Relaxed structures from a DFT study of the recoil ejection of Cl from the surface of initially bare Cu(111), then modified (added Cl: 4.6 per nm²)

They can include metastable forms, forms that only their symmetry keeps from distorting, and reference structures, such as a clean host or a free molecule. Many lattices were held, and may come from another functional. Learned potentials proposed many of the starting structures, and made any amorphous part.

A slab (3 Cl and 60 Cu atoms), relaxed in r2SCAN with the first 24 atoms held:
63
Lattice="8.7209 0 0 -4.3605 7.5525 0 0 0 24" pbc="T T F"
Cu 2.907 0 2
Cu 7.267 0 2
Cu 0.727 1.259 2
Cu 5.087 1.259 2
Cu -1.454 2.518 2
Cu 2.907 2.518 2
Cu 0.727 3.776 2
Cu 5.087 3.776 2
Cu -1.454 5.035 2
Cu 2.907 5.035 2
Cu -3.634 6.294 2
Cu 0.727 6.294 2
Cu 1.454 0 4.056
Cu 5.814 0 4.056
Cu -0.727 1.259 4.056
Cu 3.634 1.259 4.056
Cu 1.453 2.518 4.056
Cu 5.814 2.518 4.056
Cu -0.727 3.776 4.056
Cu 3.634 3.776 4.056
Cu -2.907 5.035 4.056
Cu 1.453 5.035 4.056
Cu -0.727 6.294 4.056
Cu 3.634 6.294 4.056
Cu 2.178 1.258 6.107
Cu 6.537 1.257 6.105
Cu -0.003 2.522 6.124
Cu 4.357 2.512 6.121
Cu 2.181 3.773 6.105
Cu 6.54 3.774 6.108
Cu -0.001 5.033 6.109
Cu 4.359 5.034 6.108
Cu -2.179 6.295 6.141
Cu 2.185 6.293 6.125
Cu 0.001 7.55 6.107
Cu 4.359 7.551 6.108
Cu 2.917 0.018 8.185
Cu 7.269 0.005 8.203
Cu 5.088 1.25 8.203
Cu 0.721 1.26 8.172
Cu 2.899 2.514 8.203
Cu 7.258 2.512 8.201
Cu 0.73 3.78 8.203
Cu 5.082 3.768 8.169
Cu -1.448 5.012 8.182
Cu 2.907 5.025 8.201
Cu 0.73 6.289 8.173
Cu 5.064 6.287 8.182
Cu 7.99 1.239 10.229
Cu 1.462 2.499 10.236
Cu 5.819 2.517 10.229
Cu 3.631 3.781 10.229
Cu -2.904 5.04 10.19
Cu 1.438 5.021 10.229
Cu -0.75 6.287 10.189
Cu -2.902 7.529 10.189
Cu 1.433 7.551 10.237
Cu 3.594 1.19 10.286
Cu -0.764 3.825 10.283
Cu 3.693 6.286 10.283
Cl -0.003 2.519 12.099
Cl 4.35 2.498 12.098
Cl 2.182 6.292 12.1
